Relaxed surfaces of ScTiTa2B8 (Pmmm)

Miller indices refer to the conventional cell with roughly a = 3.1 Å, b = 5.3 Å, c = 6.6 Å. A slab's termination, or an adsorbate's site, needn't be the most stable one. Unless it was free, the lattice is the bulk crystal's, which may come from another functional.

A (011) slab (24 B, 3 Sc, 6 Ta and 3 Ti atoms), relaxed in r2SCAN with the first 12 atoms held:
36
Lattice="3.076 0 0 0 8.5197 0 0 0 26.0308" pbc="T T F"
B 0 1.683 11.607
B 1.538 5.901 11.663
Ta 0 4.062 11.99
Ta 1.538 8.322 11.99
B 1.538 2.222 12.318
B 0 6.44 12.374
B 1.538 3.34 13.714
B 0 7.536 13.742
Sc 0 1.466 14.069
Ti 1.538 5.726 14.069
B 0 3.916 14.395
B 1.538 8.112 14.424
B 0 6.75 7.515
B 1.538 2.51 7.555
Ta 0 0.749 7.915
Ta 1.538 4.965 7.928
B 1.538 7.402 7.941
B 0 3.128 7.985
B 1.538 0.015 9.548
B 0 4.191 9.573
Ti 1.538 2.39 9.921
Sc 0 6.656 9.931
B 0 0.593 10.221
B 1.538 4.782 10.246
B 1.538 0.708 15.832
B 0 4.997 15.836
Ta 1.538 3.13 16.136
Ta 0 7.377 16.12
B 0 1.261 16.542
B 1.538 5.553 16.558
B 0 2.345 18
B 1.538 6.73 17.993
Ti 1.538 0.531 18.149
Sc 0 4.761 18.366
B 1.538 2.917 18.5
B 0 7.385 18.461

A (112) slab (40 B, 5 Sc, 10 Ta and 5 Ti atoms), relaxed in r2SCAN:
60
Lattice="6.1499 0 0 -3.0727 8.5209 0 0 0 23.9566" pbc="T T F"
B 4.577 3.35 7.509
B 1.557 3.369 7.526
B -0.007 7.75 7.563
B 3.073 7.688 7.579
Sc -0.004 5.196 7.664
Ti 1.54 0.932 7.902
Ta 4.604 0.911 7.912
Ta 3.062 5.169 7.926
B 3.06 2.743 7.998
B 0.005 2.763 7.963
B -1.544 7.098 8.034
B 1.538 7.062 8.004
B 0.012 1.647 9.513
B 3.06 1.659 9.539
B -1.536 5.959 9.517
B 1.531 5.968 9.545
Ta 1.539 3.53 9.928
Sc 4.615 3.524 9.898
Ta -0.003 7.785 9.933
Ti 3.075 7.77 9.908
B 1.522 1.082 10.208
B 4.619 1.087 10.217
B 0.005 5.392 10.212
B 3.064 5.417 10.246
B 3.067 4.295 11.641
B -1.548 8.515 11.633
B 1.55 8.491 11.622
B 0.009 4.309 11.661
Ta -0.002 1.86 11.978
Sc 3.073 1.86 11.978
Ta -1.539 6.12 11.978
Ti 1.536 6.12 11.978
B 4.62 3.726 12.324
B 1.523 3.75 12.334
B 0.005 7.945 12.316
B 3.064 7.932 12.296
B 1.527 2.633 13.739
B 4.623 2.638 13.749
B 0.009 6.824 13.711
B 3.068 6.849 13.744
Ta 4.607 0.19 14.028
Ti -0.002 4.471 14.048
Ta 3.076 4.456 14.024
Sc 1.53 0.196 14.059
B -0.016 2.073 14.444
B 3.086 2.061 14.417
B -1.542 6.282 14.44
B 1.542 6.272 14.411
B -1.533 5.143 15.922
B -0.009 0.957 15.993
B 3.086 0.977 15.959
Ta 1.541 2.809 16.045
B 1.535 5.178 15.953
Ta 0.011 7.072 16.031
Ti 4.605 2.788 16.055
Sc 3.077 7.044 16.293
B 1.569 0.37 16.448
B 4.588 0.351 16.43
B 3.08 4.491 16.393
B 0 4.553 16.377

A (001) slab (32 B, 4 Sc, 8 Ta and 4 Ti atoms), relaxed in r2SCAN:
48
Lattice="3.076 0 0 0 10.6506 0 0 0 28.2007" pbc="T T F"
Sc 0 0.041 7.476
Ta 1.538 2.637 7.664
B 1.538 0.871 9.135
B 0 3.609 9.123
B 1.538 4.476 9.104
B 1.538 6.238 9.147
B 0 8.831 9.131
B 1.538 9.692 9.081
B 0 1.795 9.176
B 0 7.098 9.16
Ti 1.538 2.663 10.79
Ta 0 5.331 10.771
Ti 1.538 7.982 10.774
Ta 0 10.646 10.768
B 1.538 0.895 12.416
B 0 1.785 12.399
B 0 3.536 12.397
B 1.538 4.424 12.41
B 1.538 6.217 12.411
B 0 7.11 12.381
B 0 8.863 12.383
B 1.538 9.757 12.407
Ta 1.538 2.661 14.116
Sc 0 5.323 14.096
Ta 1.538 7.986 14.085
Sc 0 10.648 14.104
B 1.538 0.892 15.79
B 0 1.784 15.819
B 0 3.537 15.818
B 1.538 4.432 15.794
B 1.538 6.22 15.785
B 0 7.11 15.802
B 0 8.861 15.804
B 1.538 9.75 15.791
Ta 0 0.006 17.43
Ti 1.538 2.656 17.426
Ta 0 5.321 17.433
Ti 1.538 7.989 17.41
B 0 1.773 19.041
B 0 7.12 19.025
B 1.538 0.912 19.054
B 0 3.505 19.07
B 1.538 4.367 19.12
B 1.538 6.196 19.065
B 0 8.935 19.078
B 1.538 9.802 19.097
Ta 1.538 7.962 20.537
Sc 0 5.367 20.725

A (102) slab (40 B, 5 Sc, 10 Ta and 5 Ti atoms), relaxed in r2SCAN with the first 24 atoms held:
60
Lattice="5.3253 0 0 0 9.0595 0 0 0 25.107" pbc="T T F"
B 1.786 8.51 10.821
B 3.539 8.51 10.821
Ta 2.663 1.749 10.852
B 1.786 4.047 10.883
B 3.539 4.047 10.883
Ti 2.663 6.278 10.852
Sc 0 0.704 11.981
B 0.894 2.985 11.996
B 4.431 2.985 11.996
Ta 0 5.234 11.981
B 0.894 7.483 11.966
B 4.431 7.483 11.966
B 1.786 1.958 13.141
B 3.539 1.958 13.141
Ti 2.663 4.19 13.11
B 1.786 6.421 13.079
B 3.539 6.421 13.079
Ta 2.663 8.719 13.11
Ta 0 3.145 14.239
B 0.894 5.394 14.224
B 4.431 5.394 14.224
Sc 0 7.675 14.239
B 0.894 0.896 14.254
B 4.431 0.896 14.254
Sc 0 4.889 7.376
B 0.843 2.623 7.532
B 4.482 2.623 7.532
Ta 0 0.335 7.622
B 0.853 7.261 7.584
B 4.472 7.261 7.584
B 1.794 1.515 8.455
B 3.531 1.515 8.455
B 1.784 6.125 8.502
B 3.541 6.125 8.502
Ta 2.663 3.814 8.625
Ti 2.663 8.36 8.596
B 0.897 0.515 9.724
B 4.428 0.515 9.724
B 0.898 5.086 9.707
B 4.428 5.086 9.707
Sc 0 2.797 9.765
Ta 0 7.323 9.785
Ti 2.663 2.107 15.311
B 1.775 4.329 15.329
B 3.55 4.329 15.329
Ta 2.663 6.609 15.295
B 1.784 8.914 15.385
B 3.541 8.914 15.385
Ta 0 1.067 16.475
B 0.892 3.308 16.593
B 4.433 3.308 16.593
Sc 0 5.589 16.591
B 0.891 7.901 16.643
B 4.435 7.901 16.643
Ta 2.663 4.548 17.429
Ti 2.663 0.013 17.485
B 1.828 2.185 17.494
B 3.498 2.185 17.494
B 1.841 6.784 17.555
B 3.484 6.784 17.555

A (102) slab (80 B, 10 Sc, 20 Ta and 10 Ti atoms), relaxed in r2SCAN:
120
Lattice="9.0595 0 0 0 10.6506 0 0 0 26.2519" pbc="T T F"
B 3.709 7.16 7.54
B 3.709 8.816 7.54
B 8.286 7.159 7.612
Ti 1.415 7.988 7.633
B 8.286 8.817 7.612
Ta 5.918 7.988 7.681
B 2.587 6.151 8.422
B 2.587 9.825 8.422
Sc 4.888 0.055 8.46
Sc 4.888 5.27 8.46
B 7.164 6.158 8.473
B 7.164 9.817 8.473
B 2.585 0.9 8.648
B 2.585 4.425 8.648
B 7.264 0.885 8.714
B 7.264 4.44 8.714
Ta 0.332 5.386 8.698
Ta 0.332 10.59 8.698
B 1.504 1.792 9.601
B 6.134 1.787 9.642
B 1.504 3.533 9.601
B 6.134 3.539 9.642
Ta 3.785 2.663 9.743
Ti 8.351 2.663 9.733
B 1.557 7.112 9.728
B 1.557 8.864 9.728
B 6.131 7.096 9.772
Ta 3.866 7.988 9.805
Ti 8.345 7.988 9.799
B 6.131 8.88 9.772
B 0.508 0.904 10.849
B 5.079 0.903 10.829
B 0.508 4.421 10.849
B 5.079 4.423 10.829
Sc 2.792 5.335 10.864
Ta 7.317 5.343 10.896
B 0.504 6.216 10.856
B 5.065 6.205 10.854
B 0.504 9.76 10.856
B 5.065 9.771 10.854
Sc 2.792 10.641 10.864
Ta 7.317 10.633 10.896
B 8.496 1.786 11.946
Ti 6.264 2.663 11.947
B 8.496 3.539 11.946
B 4.042 1.784 11.986
Ta 1.737 2.663 11.98
B 4.042 3.541 11.986
B 4.052 7.111 12.044
B 8.511 7.113 11.999
Ta 1.752 7.988 12.013
Ti 6.255 7.988 12.016
B 4.052 8.865 12.044
B 8.511 8.863 11.999
Sc 0.704 0 13.126
Ta 5.234 0 13.126
B 2.997 0.897 13.128
B 7.478 0.894 13.116
B 2.997 4.429 13.128
B 7.478 4.432 13.116
Sc 0.704 5.325 13.126
Ta 5.234 5.325 13.126
B 2.99 6.219 13.136
B 7.471 6.222 13.124
B 2.99 9.757 13.136
B 7.471 9.754 13.124
B 6.416 1.785 14.207
Ti 4.213 2.663 14.236
Ta 8.716 2.663 14.239
B 6.416 3.54 14.207
B 1.957 1.787 14.253
B 1.957 3.538 14.253
B 1.972 7.111 14.306
B 6.426 7.109 14.266
Ti 4.204 7.988 14.305
Ta 8.731 7.988 14.272
B 1.972 8.865 14.306
B 6.426 8.867 14.266
Ta 3.151 0.017 15.356
Sc 7.676 0.009 15.388
B 0.904 0.891 15.396
B 5.403 0.88 15.398
B 0.904 4.434 15.396
B 5.403 4.446 15.398
Ta 3.151 5.308 15.356
Sc 7.676 5.316 15.388
B 0.9 6.23 15.403
B 5.389 6.228 15.423
B 0.9 9.746 15.403
B 5.389 9.748 15.423
Ta 6.602 2.663 16.447
B 4.337 1.77 16.48
B 8.911 1.786 16.524
Ti 2.122 2.663 16.453
B 8.911 3.539 16.524
B 4.337 3.555 16.48
Ti 2.117 7.988 16.519
Ta 6.683 7.988 16.509
B 4.334 7.112 16.61
B 4.334 8.864 16.61
B 8.964 7.118 16.651
B 8.964 8.858 16.651
B 3.204 6.211 17.538
B 3.204 9.765 17.538
Ta 1.076 0.061 17.554
Ta 1.076 5.264 17.554
B 7.882 6.225 17.604
B 7.882 9.751 17.604
B 3.304 0.833 17.778
B 7.881 0.826 17.83
B 3.304 4.492 17.778
B 7.881 4.5 17.83
Sc 5.58 5.381 17.792
Sc 5.58 10.595 17.792
B 2.182 1.833 18.64
Ta 4.55 2.663 18.571
Ti 9.053 2.663 18.619
B 2.182 3.492 18.64
B 6.759 1.835 18.711
B 6.759 3.49 18.711
